Relaxed structures from a DFT study of Si substituting for Al at the coincidence interface of RuAl(110) with N-terminated TiN(111)

They can include metastable forms and reference structures, such as a clean host or a free molecule. Learned potentials proposed many of the starting structures, and made any amorphous part.

A periodic cell (Al77N84Ru78SiTi63), relaxed in r2SCAN with the first 68 atoms held:
303
Lattice="-2.9827 8.4365 0 -17.8964 -4.2182 0 0.0428 -0.6317 20.9972" pbc="T T T"
Ti -6.276 -0.769 17.341
Ti -1.321 0.802 17.264
Ti -15.205 1.019 17.34
Ti -4.257 1.421 17.283
Ti -18.213 1.636 17.342
Ti -11.225 5.445 17.327
Ti -3.301 6.458 17.33
Ti -16.229 -4.036 17.393
Ti -11.24 -2.417 17.398
Ti -17.233 -1.185 17.447
Ti -9.238 -0.168 17.371
Ti -12.188 0.432 17.402
Ti -7.21 2.055 17.411
Ti -16.2 3.789 17.416
Ti -5.223 4.242 17.444
Ti -8.235 4.855 17.353
Ti -6.272 7.06 17.384
Ti -14.247 -1.791 17.511
Ti -10.185 2.658 17.452
Ti -13.209 3.204 17.458
Ti -2.273 3.633 17.485
N -17.883 -4.485 18.329
N -19.894 1.172 18.316
N -3.921 3.05 18.325
N -17.866 3.3 18.32
N -6.909 3.782 18.322
N -18.877 -1.853 18.401
N -2.942 0.342 18.428
N -14.887 2.618 18.404
N -9.933 4.431 18.433
N -4.916 5.973 18.383
N -15.898 -2.361 18.492
N -10.828 -0.698 18.526
N -16.986 0.495 18.493
N -5.899 0.877 18.505
N -8.864 1.602 18.53
N -11.845 2.06 18.506
N -12.892 4.904 18.521
N -12.853 -2.908 18.565
N -7.933 -1.406 18.616
N -13.88 -0.031 18.613
N -7.905 6.545 18.618
Ru -12.301 -0.96 19.931
Ru -15.267 -0.964 19.99
Ru -9.402 -0.799 20.03
Ru -6.415 -0.804 19.986
Al -1.974 1.276 20.005
Ru -18.279 -0.886 20.083
Ru -3.489 -0.833 20.1
Al -13.861 1.266 20.127
Ru -9.4 3.31 20.069
Ru -12.399 3.364 20.076
Al -10.833 5.459 20.068
Al -16.813 -3.007 20.161
Al -10.811 -3.02 20.215
Al -19.839 1.221 20.199
Al -16.813 1.253 20.227
Al -10.934 1.277 20.153
Al -7.927 1.266 20.227
Al -4.974 1.277 20.187
Ru -18.278 3.332 20.22
Ru -3.528 3.348 20.229
Ru -15.349 3.351 20.187
Ru -6.46 3.392 20.171
Al -7.901 5.463 20.235
Al -4.966 5.511 20.235
Ru -3.383 7.598 20.181
Al -13.825 -3.034 20.267
Ru -18.413 -2.354 1.167
Ru -15.413 -2.357 1.219
Ru -12.383 -2.333 1.228
Al -16.876 -0.252 1.245
Al -13.911 -0.258 1.246
Ru -15.366 1.835 1.182
Ru -12.414 1.835 1.158
Ru -9.449 1.836 1.208
Ru -18.373 1.867 1.207
Ru -6.46 1.866 1.219
Ru -3.458 1.897 1.181
Al -13.867 3.974 1.246
Al -10.92 3.968 1.206
Ru -12.386 6.114 1.185
Ru -9.462 6.099 1.155
Ru -6.479 6.097 1.249
Ru -3.48 6.084 1.212
Al -10.931 -0.243 1.264
Al -7.914 -0.237 1.277
Al -4.966 -0.228 1.274
Al -2.03 -0.237 1.259
Al -19.903 3.972 1.308
Al -16.863 3.974 1.317
Al -7.978 3.975 1.276
Al -4.992 3.989 1.346
Al -1.935 3.987 1.268
Al -16.92 -2.353 3.327
Al -13.902 -2.355 3.341
Al -10.901 -2.355 3.337
Ru -15.407 -0.245 3.34
Ru -12.416 -0.245 3.344
Al -19.875 1.875 3.348
Al -16.89 1.87 3.333
Al -13.903 1.861 3.319
Al -10.936 1.861 3.328
Al -7.937 1.867 3.342
Al -4.948 1.876 3.34
Al -1.991 1.875 3.331
Ru -12.406 3.968 3.32
Ru -9.451 3.972 3.331
Al -10.919 6.084 3.327
Al -7.971 6.086 3.331
Ru -18.379 -0.237 3.352
Ru -9.428 -0.245 3.359
Ru -6.449 -0.238 3.352
Ru -3.477 -0.232 3.36
Ru -18.381 3.979 3.367
Ru -15.38 3.973 3.353
Ru -6.467 3.975 3.379
Ru -3.462 3.982 3.369
Al -4.958 6.087 3.353
Ru -3.495 8.199 3.356
Ru -12.401 -2.357 5.445
Ru -9.427 -2.357 5.444
Ru -15.404 -2.345 5.431
Ru -15.409 1.871 5.444
Ru -12.432 1.869 5.431
Ru -9.421 1.872 5.425
Al -19.887 4.009 5.431
Ru -9.441 6.084 5.448
Ru -6.459 6.092 5.439
Ru -18.409 -2.342 5.457
Al -16.911 -0.233 5.477
Al -13.914 -0.243 5.46
Al -10.927 -0.24 5.456
Al -7.918 -0.237 5.469
Al -4.972 -0.239 5.472
Al -1.998 -0.238 5.471
Ru -18.413 1.877 5.497
Ru -6.436 1.877 5.47
Ru -3.485 1.879 5.484
Al -16.877 3.98 5.475
Al -13.899 3.974 5.471
Al -10.942 3.97 5.462
Al -7.951 3.981 5.46
Al -4.945 3.991 5.48
Al -1.989 3.963 5.458
Ru -3.443 6.09 5.5
Al -10.88 -2.354 7.542
Al -16.928 -2.342 7.48
Al -13.894 -2.35 7.49
Si -19.864 1.896 7.517
Al -13.958 1.858 7.534
Al -10.9 1.857 7.454
Al -7.909 1.87 7.525
Al -2.023 1.879 7.548
Al -10.922 6.073 7.529
Al -7.973 6.084 7.521
Al -4.991 6.094 7.538
Ru -9.41 -0.252 7.554
Ru -6.425 -0.252 7.645
Ru -3.502 -0.26 7.612
Ru -0.49 -0.305 7.576
Ru -18.454 -0.151 7.625
Ru -15.424 -0.24 7.593
Ru -12.413 -0.24 7.589
Al -16.884 1.889 7.552
Al -4.963 1.889 7.592
Ru -12.434 3.948 7.621
Ru -18.407 3.954 7.569
Ru -15.379 3.984 7.633
Ru -9.428 3.978 7.582
Ru -6.437 4.007 7.592
Ru -3.445 4.071 7.656
Ru -12.471 -2.391 9.612
Ru -18.402 -2.345 9.587
Ru -15.469 -2.339 9.569
Al -10.882 -0.303 9.561
Al -7.944 -0.253 9.562
Al -16.941 -0.245 9.576
Al -13.908 -0.23 9.594
Al -2.05 -0.202 9.574
Ru -9.385 1.818 9.626
Ru -12.319 1.861 9.567
Al -10.873 3.932 9.61
Al -7.917 3.942 9.571
Al -4.91 3.936 9.641
Al -16.948 3.99 9.622
Al -19.926 4.059 9.551
Ru -9.376 -2.394 9.697
Al -5.013 -0.249 9.727
Ru -3.445 1.849 9.711
Ru -15.471 1.871 9.721
Ru -6.44 1.902 9.725
Ru -18.547 1.979 9.714
Al -1.989 3.922 9.713
Al -13.878 3.934 9.793
Ru -9.431 6.014 9.809
Ru -6.446 6.01 9.768
Ru -3.548 6.175 9.851
N -7.936 -1.337 11.178
N -0.005 -0.33 11.244
N -1.959 5.237 11.175
N -7.913 6.613 11.182
N -2.95 0.304 11.27
N -16.745 0.483 11.322
N -3.992 3.149 11.287
N -17.843 3.32 11.283
N -6.978 3.604 11.267
N -9.943 4.33 11.289
N -5.01 5.904 11.263
N -18.848 -1.625 11.385
N -10.925 -0.768 11.412
N -5.908 0.776 11.361
N -14.857 2.837 11.395
N -12.9 4.864 11.368
N -12.868 -2.969 11.465
N -15.869 -2.32 11.473
N -13.843 -0.185 11.477
N -8.931 1.423 11.473
N -11.921 2.156 11.472
Ti -10.618 0.963 12.349
Ti -13.566 1.57 12.315
Ti -2.63 2.001 12.337
Ti -5.653 2.549 12.343
Ti -19.482 2.773 12.283
Ti -14.525 -3.421 12.395
Ti -17.537 -2.805 12.372
Ti -9.569 -1.854 12.414
Ti -7.606 0.351 12.441
Ti -16.499 2.169 12.364
Ti -8.631 3.151 12.384
Ti -3.643 4.775 12.392
Ti -6.6 5.373 12.425
Ti -4.6 7.622 12.397
Ti -12.538 -1.257 12.465
Ti -15.519 -0.653 12.454
Ti -4.617 -0.238 12.467
Ti -18.515 -0.033 12.461
Ti -11.585 3.785 12.512
Ti -14.519 4.401 12.532
Ti -9.564 5.976 12.456
N -1.313 0.844 13.636
N -18.191 1.661 13.633
N -2.293 3.659 13.646
N -5.276 4.231 13.635
N -8.25 4.835 13.649
N -3.286 6.453 13.607
N -6.274 7.036 13.639
N -16.219 -4.018 13.665
N -11.216 -2.38 13.749
N -14.206 -1.811 13.743
N -17.196 -1.18 13.69
N -6.276 -0.794 13.684
N -9.248 -0.19 13.716
N -12.22 0.426 13.739
N -15.198 1.042 13.699
N -4.284 1.443 13.654
N -7.259 2.022 13.679
N -10.236 2.626 13.715
N -13.21 3.226 13.744
N -16.203 3.835 13.733
N -11.225 5.464 13.693
Ti -17.864 -4.545 14.814
Ti -2.969 0.263 14.84
Ti -15.881 -2.309 14.93
Ti -18.878 -1.713 14.867
Ti -7.903 -1.325 14.908
Ti -10.861 -0.723 14.929
Ti -13.873 -0.133 14.937
Ti -16.867 0.492 14.901
Ti -5.946 0.879 14.887
Ti -19.864 1.117 14.858
Ti -8.913 1.497 14.927
Ti -11.899 2.095 14.938
Ti -14.859 2.698 14.93
Ti -3.941 3.11 14.857
Ti -17.856 3.29 14.862
Ti -6.928 3.709 14.869
Ti -9.894 4.328 14.908
Ti -4.981 5.928 14.866
Ti -7.937 6.531 14.887
Ti -12.891 -2.909 14.977
Ti -12.873 4.943 14.955
N -1.641 -0.852 16.046
N -14.533 -3.435 16.126
N -17.535 -2.851 16.06
N -4.615 -0.258 16.103
N -18.537 -0.06 16.099
N -7.59 0.371 16.145
N -13.546 1.545 16.149
N -2.63 1.979 16.052
N -16.54 2.164 16.106
N -5.605 2.58 16.08
N -19.529 2.793 16.051
N -8.581 3.184 16.116
N -11.556 3.763 16.14
N -3.619 4.778 16.056
N -6.593 5.396 16.08
N -9.565 6.001 16.111
N -9.566 -1.83 16.155
N -12.554 -1.25 16.189
N -15.545 -0.678 16.166
N -10.563 0.976 16.159
N -14.527 4.361 16.157

A periodic cell (Al77N84Ru78SiTi63), relaxed in r2SCAN with the first 68 atoms held:
303
Lattice="-2.9827 8.4365 0 -17.8964 -4.2182 0 0.0428 -0.6317 20.9972" pbc="T T T"
Ti -6.276 -0.769 17.341
Ti -1.321 0.802 17.264
Ti -15.205 1.019 17.34
Ti -4.257 1.421 17.283
Ti -18.213 1.636 17.342
Ti -11.225 5.445 17.327
Ti -3.301 6.458 17.33
Ti -16.229 -4.036 17.393
Ti -11.24 -2.417 17.398
Ti -17.233 -1.185 17.447
Ti -9.238 -0.168 17.371
Ti -12.188 0.432 17.402
Ti -7.21 2.055 17.411
Ti -16.2 3.789 17.416
Ti -5.223 4.242 17.444
Ti -8.235 4.855 17.353
Ti -6.272 7.06 17.384
Ti -14.247 -1.791 17.511
Ti -10.185 2.658 17.452
Ti -13.209 3.204 17.458
Ti -2.273 3.633 17.485
N -17.883 -4.485 18.329
N -19.894 1.172 18.316
N -3.921 3.05 18.325
N -17.866 3.3 18.32
N -6.909 3.782 18.322
N -18.877 -1.853 18.401
N -2.942 0.342 18.428
N -14.887 2.618 18.404
N -9.933 4.431 18.433
N -4.916 5.973 18.383
N -15.898 -2.361 18.492
N -10.828 -0.698 18.526
N -16.986 0.495 18.493
N -5.899 0.877 18.505
N -8.864 1.602 18.53
N -11.845 2.06 18.506
N -12.892 4.904 18.521
N -12.853 -2.908 18.565
N -7.933 -1.406 18.616
N -13.88 -0.031 18.613
N -7.905 6.545 18.618
Ru -12.301 -0.96 19.931
Ru -15.267 -0.964 19.99
Ru -9.402 -0.799 20.03
Ru -6.415 -0.804 19.986
Al -1.974 1.276 20.005
Ru -18.279 -0.886 20.083
Ru -3.489 -0.833 20.1
Al -13.861 1.266 20.127
Ru -9.4 3.31 20.069
Ru -12.399 3.364 20.076
Al -10.833 5.459 20.068
Al -16.813 -3.007 20.161
Al -10.811 -3.02 20.215
Al -19.839 1.221 20.199
Al -16.813 1.253 20.227
Al -10.934 1.277 20.153
Al -7.927 1.266 20.227
Al -4.974 1.277 20.187
Ru -18.278 3.332 20.22
Ru -3.528 3.348 20.229
Ru -15.349 3.351 20.187
Ru -6.46 3.392 20.171
Al -7.901 5.463 20.235
Al -4.966 5.511 20.235
Ru -3.383 7.598 20.181
Al -13.825 -3.034 20.267
Ru -18.409 -2.345 1.164
Ru -15.41 -2.348 1.218
Ru -12.383 -2.326 1.227
Al -16.873 -0.244 1.247
Al -13.909 -0.249 1.245
Ru -15.364 1.844 1.182
Ru -12.414 1.845 1.158
Ru -9.45 1.846 1.205
Ru -18.37 1.874 1.207
Ru -6.46 1.876 1.215
Ru -3.456 1.906 1.177
Al -13.865 3.983 1.246
Al -10.921 3.977 1.204
Ru -12.386 6.123 1.182
Ru -9.462 6.106 1.152
Ru -6.478 6.103 1.243
Ru -3.476 6.091 1.209
Al -10.937 -0.234 1.255
Al -7.915 -0.229 1.269
Al -4.965 -0.219 1.263
Al -2.024 -0.229 1.252
Al -19.895 3.981 1.301
Al -16.862 3.982 1.318
Al -7.979 3.983 1.273
Al -4.986 3.998 1.346
Al -1.932 3.995 1.266
Al -16.912 -2.334 3.325
Al -13.895 -2.337 3.34
Al -10.901 -2.338 3.334
Ru -15.4 -0.228 3.34
Ru -12.414 -0.227 3.343
Ru -9.438 -0.226 3.34
Ru -6.448 -0.219 3.334
Ru -3.474 -0.215 3.338
Ru -0.496 -0.218 3.344
Al -19.87 1.893 3.342
Al -16.882 1.887 3.328
Al -13.899 1.879 3.322
Al -10.935 1.881 3.326
Al -7.94 1.885 3.334
Al -4.948 1.895 3.334
Al -1.982 1.889 3.319
Ru -12.403 3.987 3.32
Ru -9.45 3.993 3.329
Al -10.92 6.104 3.322
Al -7.966 6.103 3.328
Al -4.957 6.102 3.34
Ru -18.378 -0.221 3.354
Ru -18.377 4 3.368
Ru -15.375 3.99 3.353
Ru -6.466 3.992 3.37
Ru -3.451 3.996 3.368
Ru -18.4 -2.312 5.442
Ru -15.393 -2.324 5.43
Ru -12.393 -2.328 5.447
Ru -9.43 -2.333 5.441
Al -7.95 -0.21 5.413
Al -4.966 -0.21 5.426
Al -1.977 -0.208 5.419
Ru -15.4 1.897 5.446
Ru -12.422 1.899 5.432
Ru -9.419 1.909 5.423
Ru -9.441 6.114 5.438
Ru -6.446 6.115 5.434
Al -16.895 -0.212 5.473
Al -13.905 -0.216 5.459
Al -10.917 -0.209 5.454
Ru -18.378 1.902 5.461
Ru -6.445 1.9 5.457
Ru -3.472 1.907 5.463
Al -19.876 4.011 5.455
Al -16.863 4.009 5.476
Al -13.894 4 5.475
Al -10.934 4.003 5.463
Al -7.94 4.013 5.458
Al -4.949 4.011 5.473
Al -1.988 4.015 5.489
Ru -3.467 6.114 5.461
Al -16.909 -2.308 7.475
Al -13.872 -2.308 7.503
Al -10.873 -2.319 7.546
Ru -6.469 -0.222 7.546
Ru -3.48 -0.234 7.539
Al -13.944 1.895 7.527
Al -10.877 1.897 7.457
Al -7.914 1.923 7.531
Al -4.965 1.946 7.538
Al -2.028 1.915 7.547
Al -10.931 6.094 7.523
Al -7.946 6.102 7.497
Al -4.944 6.118 7.543
Ru -18.419 -0.172 7.614
Ru -15.404 -0.203 7.594
Ru -12.397 -0.198 7.585
Ru -9.395 -0.217 7.552
Ru -0.512 -0.212 7.558
Al -19.879 1.922 7.562
Al -16.908 1.915 7.553
Ru -18.365 4.022 7.583
Ru -15.368 4.016 7.634
Ru -12.419 3.983 7.629
Ru -9.403 4.028 7.588
Ru -6.426 4.043 7.617
Ru -3.488 4.04 7.684
Si -5.008 -0.138 9.293
Al -19.913 4.08 9.534
Ru -18.405 -2.29 9.593
Ru -15.466 -2.296 9.577
Ru -12.445 -2.34 9.626
Al -16.923 -0.2 9.571
Al -13.887 -0.185 9.594
Al -10.868 -0.247 9.556
Al -7.942 -0.202 9.577
Al -2.006 -0.132 9.552
Ru -12.299 1.913 9.564
Ru -9.371 1.869 9.637
Al -10.834 4.019 9.602
Al -7.872 4.009 9.598
Ru -9.355 -2.34 9.717
Ru -6.393 1.845 9.723
Ru -3.504 1.797 9.718
Ru -15.437 1.925 9.696
Al -16.92 4.045 9.651
Al -4.949 4.016 9.719
Al -1.996 3.983 9.666
Ru -18.474 1.998 9.786
Al -13.861 3.984 9.787
Ru -9.348 6.156 9.806
Ru -6.543 6.242 9.786
Ru -3.549 6.243 9.878
N -7.941 -1.318 11.186
N -1.946 5.233 11.183
N -5.04 5.827 11.241
N -2.976 8.083 11.243
N -2.886 0.294 11.287
N -16.762 0.472 11.338
N -3.991 3.136 11.281
N -17.834 3.348 11.308
N -6.974 3.569 11.273
N -9.941 4.323 11.296
N -7.936 6.463 11.329
N -18.849 -1.649 11.404
N -10.935 -0.771 11.394
N -5.972 0.799 11.443
N -14.865 2.836 11.403
N -12.906 4.868 11.364
N -12.872 -2.977 11.463
N -15.871 -2.326 11.48
N -13.851 -0.187 11.478
N -8.94 1.417 11.481
N -11.924 2.145 11.475
Ti -13.575 1.569 12.312
Ti -2.625 1.989 12.338
Ti -19.476 2.759 12.289
Ti -14.522 -3.423 12.41
Ti -17.53 -2.819 12.376
Ti -9.571 -1.857 12.416
Ti -4.605 -0.25 12.366
Ti -10.628 0.961 12.359
Ti -16.505 2.163 12.355
Ti -5.656 2.524 12.386
Ti -8.639 3.141 12.39
Ti -3.641 4.752 12.389
Ti -6.601 5.337 12.427
Ti -4.586 7.594 12.379
Ti -12.542 -1.257 12.461
Ti -15.522 -0.657 12.457
Ti -18.513 -0.047 12.465
Ti -7.625 0.347 12.467
Ti -11.593 3.782 12.503
Ti -14.527 4.397 12.543
Ti -9.559 5.962 12.477
N -1.311 0.82 13.638
N -4.281 1.426 13.646
N -18.19 1.653 13.636
N -2.293 3.646 13.649
N -3.287 6.438 13.604
N -6.277 7.022 13.631
N -16.221 -4.025 13.674
N -11.222 -2.379 13.749
N -14.208 -1.811 13.747
N -17.198 -1.192 13.695
N -6.269 -0.804 13.689
N -9.259 -0.198 13.726
N -12.225 0.421 13.74
N -15.2 1.04 13.702
N -7.271 2.017 13.699
N -10.243 2.62 13.721
N -13.213 3.221 13.744
N -16.203 3.834 13.738
N -5.272 4.217 13.654
N -8.253 4.815 13.672
N -11.237 5.455 13.697
Ti -17.865 -4.557 14.817
Ti -2.979 0.252 14.828
Ti -15.884 -2.311 14.934
Ti -18.879 -1.719 14.87
Ti -7.919 -1.336 14.922
Ti -10.864 -0.729 14.932
Ti -13.874 -0.135 14.938
Ti -16.869 0.487 14.9
Ti -5.944 0.858 14.891
Ti -19.864 1.11 14.86
Ti -8.915 1.49 14.936
Ti -11.905 2.092 14.935
Ti -14.862 2.694 14.932
Ti -3.938 3.104 14.864
Ti -17.856 3.286 14.867
Ti -6.929 3.699 14.886
Ti -9.904 4.318 14.916
Ti -4.975 5.913 14.873
Ti -7.943 6.522 14.893
Ti -12.895 -2.908 14.982
Ti -12.877 4.939 14.956
N -1.644 -0.856 16.043
N -14.534 -3.438 16.129
N -17.537 -2.856 16.061
N -4.613 -0.265 16.103
N -18.536 -0.067 16.101
N -7.591 0.366 16.148
N -13.548 1.544 16.15
N -2.629 1.968 16.051
N -16.541 2.16 16.107
N -5.603 2.571 16.083
N -19.529 2.789 16.053
N -8.584 3.18 16.12
N -11.562 3.759 16.143
N -3.618 4.771 16.06
N -6.592 5.392 16.083
N -9.567 5.996 16.113
N -9.572 -1.833 16.16
N -12.558 -1.251 16.191
N -15.546 -0.679 16.168
N -10.568 0.973 16.162
N -14.532 4.358 16.159

A periodic cell (Al77N84Ru78SiTi63), relaxed in r2SCAN with the first 68 atoms held:
303
Lattice="-2.9827 8.4365 0 -17.8964 -4.2182 0 0.0428 -0.6317 20.9972" pbc="T T T"
Ti -6.276 -0.769 17.341
Ti -1.321 0.802 17.264
Ti -15.205 1.019 17.34
Ti -4.257 1.421 17.283
Ti -18.213 1.636 17.342
Ti -11.225 5.445 17.327
Ti -3.301 6.458 17.33
Ti -16.229 -4.036 17.393
Ti -11.24 -2.417 17.398
Ti -17.233 -1.185 17.447
Ti -9.238 -0.168 17.371
Ti -12.188 0.432 17.402
Ti -7.21 2.055 17.411
Ti -16.2 3.789 17.416
Ti -5.223 4.242 17.444
Ti -8.235 4.855 17.353
Ti -6.272 7.06 17.384
Ti -14.247 -1.791 17.511
Ti -10.185 2.658 17.452
Ti -13.209 3.204 17.458
Ti -2.273 3.633 17.485
N -17.883 -4.485 18.329
N -19.894 1.172 18.316
N -3.921 3.05 18.325
N -17.866 3.3 18.32
N -6.909 3.782 18.322
N -18.877 -1.853 18.401
N -2.942 0.342 18.428
N -14.887 2.618 18.404
N -9.933 4.431 18.433
N -4.916 5.973 18.383
N -15.898 -2.361 18.492
N -10.828 -0.698 18.526
N -16.986 0.495 18.493
N -5.899 0.877 18.505
N -8.864 1.602 18.53
N -11.845 2.06 18.506
N -12.892 4.904 18.521
N -12.853 -2.908 18.565
N -7.933 -1.406 18.616
N -13.88 -0.031 18.613
N -7.905 6.545 18.618
Ru -12.301 -0.96 19.931
Ru -15.267 -0.964 19.99
Ru -9.402 -0.799 20.03
Ru -6.415 -0.804 19.986
Al -1.974 1.276 20.005
Ru -18.279 -0.886 20.083
Ru -3.489 -0.833 20.1
Al -13.861 1.266 20.127
Ru -9.4 3.31 20.069
Ru -12.399 3.364 20.076
Al -10.833 5.459 20.068
Al -16.813 -3.007 20.161
Al -10.811 -3.02 20.215
Al -19.839 1.221 20.199
Al -16.813 1.253 20.227
Al -10.934 1.277 20.153
Al -7.927 1.266 20.227
Al -4.974 1.277 20.187
Ru -18.278 3.332 20.22
Ru -3.528 3.348 20.229
Ru -15.349 3.351 20.187
Ru -6.46 3.392 20.171
Al -7.901 5.463 20.235
Al -4.966 5.511 20.235
Ru -3.383 7.598 20.181
Al -13.825 -3.034 20.267
Ru -18.411 -2.358 1.167
Ru -15.411 -2.36 1.219
Ru -12.382 -2.336 1.229
Al -16.874 -0.255 1.246
Al -13.908 -0.26 1.246
Ru -15.364 1.833 1.181
Ru -12.411 1.833 1.159
Ru -9.446 1.834 1.21
Ru -18.371 1.864 1.207
Ru -6.459 1.863 1.221
Ru -3.456 1.893 1.182
Al -13.863 3.971 1.246
Al -10.919 3.965 1.206
Ru -12.384 6.112 1.185
Ru -9.46 6.096 1.156
Ru -6.478 6.092 1.247
Ru -3.478 6.081 1.212
Al -10.93 -0.245 1.262
Al -7.912 -0.24 1.278
Al -4.964 -0.231 1.272
Al -2.027 -0.241 1.26
Al -19.9 3.969 1.308
Al -16.862 3.971 1.319
Al -7.977 3.97 1.277
Al -4.987 3.984 1.346
Al -1.934 3.984 1.268
Al -16.914 -2.358 3.328
Al -13.896 -2.359 3.342
Al -10.895 -2.36 3.336
Ru -15.4 -0.251 3.34
Ru -12.41 -0.249 3.345
Al -19.87 1.869 3.342
Al -16.88 1.865 3.329
Al -13.899 1.857 3.32
Al -10.924 1.856 3.337
Al -4.95 1.868 3.347
Al -1.987 1.866 3.329
Ru -12.4 3.963 3.322
Ru -9.449 3.964 3.332
Al -10.915 6.08 3.328
Al -7.965 6.077 3.334
Al -4.963 6.078 3.346
Ru -18.377 -0.247 3.353
Ru -9.427 -0.246 3.356
Ru -6.441 -0.241 3.353
Ru -3.476 -0.24 3.358
Al -7.936 1.86 3.353
Ru -18.379 3.976 3.37
Ru -15.374 3.969 3.352
Ru -6.462 3.961 3.376
Ru -3.456 3.97 3.372
Ru -3.488 8.195 3.357
Ru -18.403 -2.353 5.449
Ru -15.396 -2.362 5.432
Ru -12.39 -2.362 5.444
Ru -9.421 -2.369 5.446
Al -7.917 -0.272 5.441
Ru -15.397 1.861 5.45
Ru -12.42 1.86 5.428
Al -7.946 3.993 5.437
Ru -6.455 6.082 5.449
Al -13.905 -0.254 5.459
Al -16.896 -0.25 5.474
Al -10.911 -0.245 5.458
Al -4.968 -0.243 5.474
Al -2.001 -0.243 5.464
Ru -18.375 1.866 5.461
Ru -9.385 1.863 5.472
Ru -6.466 1.862 5.521
Ru -3.48 1.87 5.477
Al -19.88 3.974 5.46
Al -16.86 3.973 5.475
Al -13.891 3.964 5.473
Al -10.928 3.958 5.463
Al -4.954 3.971 5.475
Al -1.982 3.977 5.481
Ru -9.434 6.075 5.454
Ru -3.47 6.081 5.458
Al -16.915 -2.356 7.482
Al -13.874 -2.354 7.497
Al -10.864 -2.355 7.539
Ru -9.372 -0.229 7.545
Al -10.924 1.847 7.464
Al -13.941 1.852 7.536
Si -7.89 1.862 7.507
Al -10.906 6.059 7.529
Al -7.973 6.071 7.524
Al -4.959 6.07 7.537
Ru -12.397 -0.251 7.588
Ru -3.502 -0.283 7.615
Ru -0.519 -0.271 7.572
Ru -18.415 -0.218 7.621
Ru -15.404 -0.247 7.593
Ru -6.442 -0.224 7.636
Al -19.868 1.876 7.554
Al -16.902 1.872 7.554
Al -4.926 1.866 7.591
Al -2.016 1.862 7.553
Ru -12.416 3.945 7.618
Ru -9.394 3.929 7.579
Ru -18.365 3.977 7.582
Ru -15.362 3.976 7.636
Ru -6.459 3.956 7.589
Ru -3.473 4.003 7.644
Ru -9.31 1.8 9.547
Al -19.909 4.017 9.529
Ru -18.384 -2.371 9.609
Ru -12.446 -2.39 9.621
Ru -15.458 -2.346 9.579
Al -16.922 -0.269 9.568
Al -10.859 -0.302 9.556
Al -7.926 -0.291 9.572
Al -13.897 -0.241 9.597
Al -2.046 -0.212 9.58
Ru -12.312 1.847 9.581
Al -10.851 3.9 9.611
Al -4.911 3.922 9.643
Al -16.919 3.997 9.639
Al -7.904 3.951 9.591
Ru -9.369 -2.405 9.687
Al -5.01 -0.26 9.72
Ru -3.439 1.838 9.724
Ru -15.457 1.872 9.711
Ru -6.448 1.877 9.678
Al -1.977 3.934 9.674
Ru -18.467 1.949 9.807
Al -13.86 3.924 9.788
Ru -9.425 6 9.804
Ru -6.434 6.002 9.761
Ru -3.542 6.161 9.863
N -7.939 -1.344 11.19
N -0.008 -0.317 11.228
N -1.965 5.24 11.181
N -7.91 6.618 11.18
N -2.951 0.303 11.273
N -16.757 0.493 11.302
N -5.92 0.784 11.345
N -4.002 3.146 11.29
N -17.841 3.349 11.304
N -6.979 3.604 11.268
N -9.942 4.336 11.292
N -5.015 5.904 11.269
N -18.855 -1.626 11.387
N -10.931 -0.764 11.409
N -8.948 1.436 11.45
N -14.861 2.84 11.394
N -12.9 4.865 11.364
N -12.876 -2.964 11.468
N -15.875 -2.312 11.477
N -13.845 -0.182 11.48
N -11.919 2.158 11.479
Ti -10.618 0.965 12.349
Ti -13.571 1.576 12.315
Ti -2.635 2.003 12.34
Ti -16.507 2.174 12.349
Ti -5.661 2.548 12.34
Ti -19.493 2.78 12.287
Ti -14.528 -3.412 12.404
Ti -17.541 -2.799 12.382
Ti -9.573 -1.852 12.412
Ti -7.618 0.357 12.436
Ti -8.638 3.148 12.377
Ti -3.655 4.775 12.395
Ti -6.604 5.379 12.427
Ti -4.606 7.626 12.396
Ti -12.542 -1.25 12.469
Ti -15.526 -0.646 12.453
Ti -4.622 -0.236 12.463
Ti -18.535 -0.03 12.455
Ti -11.584 3.788 12.513
Ti -14.522 4.406 12.526
Ti -9.569 5.981 12.456
N -1.316 0.846 13.639
N -18.194 1.665 13.629
N -2.297 3.661 13.647
N -5.28 4.232 13.636
N -8.254 4.837 13.649
N -3.289 6.457 13.606
N -6.279 7.039 13.639
N -16.224 -4.013 13.669
N -11.219 -2.377 13.748
N -14.211 -1.804 13.744
N -17.199 -1.175 13.691
N -6.281 -0.788 13.68
N -9.252 -0.184 13.71
N -12.223 0.43 13.739
N -15.202 1.048 13.697
N -4.289 1.444 13.652
N -7.266 2.024 13.675
N -10.237 2.629 13.715
N -13.212 3.23 13.744
N -16.203 3.838 13.735
N -11.229 5.467 13.693
Ti -17.868 -4.542 14.817
Ti -2.972 0.265 14.839
Ti -15.883 -2.304 14.932
Ti -18.881 -1.709 14.868
Ti -7.906 -1.321 14.907
Ti -10.862 -0.721 14.929
Ti -13.875 -0.13 14.938
Ti -16.871 0.495 14.897
Ti -5.95 0.881 14.884
Ti -19.866 1.12 14.858
Ti -8.915 1.501 14.924
Ti -11.902 2.097 14.94
Ti -14.862 2.701 14.928
Ti -3.945 3.113 14.856
Ti -17.859 3.294 14.863
Ti -6.931 3.711 14.867
Ti -9.896 4.331 14.909
Ti -4.984 5.931 14.865
Ti -7.941 6.535 14.886
Ti -12.892 -2.904 14.978
Ti -12.876 4.945 14.954
N -1.644 -0.851 16.046
N -14.534 -3.433 16.127
N -17.537 -2.849 16.061
N -4.618 -0.256 16.102
N -18.539 -0.058 16.099
N -7.592 0.373 16.144
N -13.548 1.548 16.149
N -2.632 1.98 16.052
N -16.542 2.165 16.105
N -5.607 2.581 16.079
N -19.531 2.795 16.052
N -8.583 3.186 16.115
N -11.557 3.765 16.139
N -3.622 4.779 16.056
N -6.596 5.397 16.079
N -9.566 6.003 16.11
N -9.567 -1.828 16.154
N -12.555 -1.248 16.189
N -15.547 -0.675 16.166
N -10.564 0.977 16.159
N -14.529 4.363 16.156
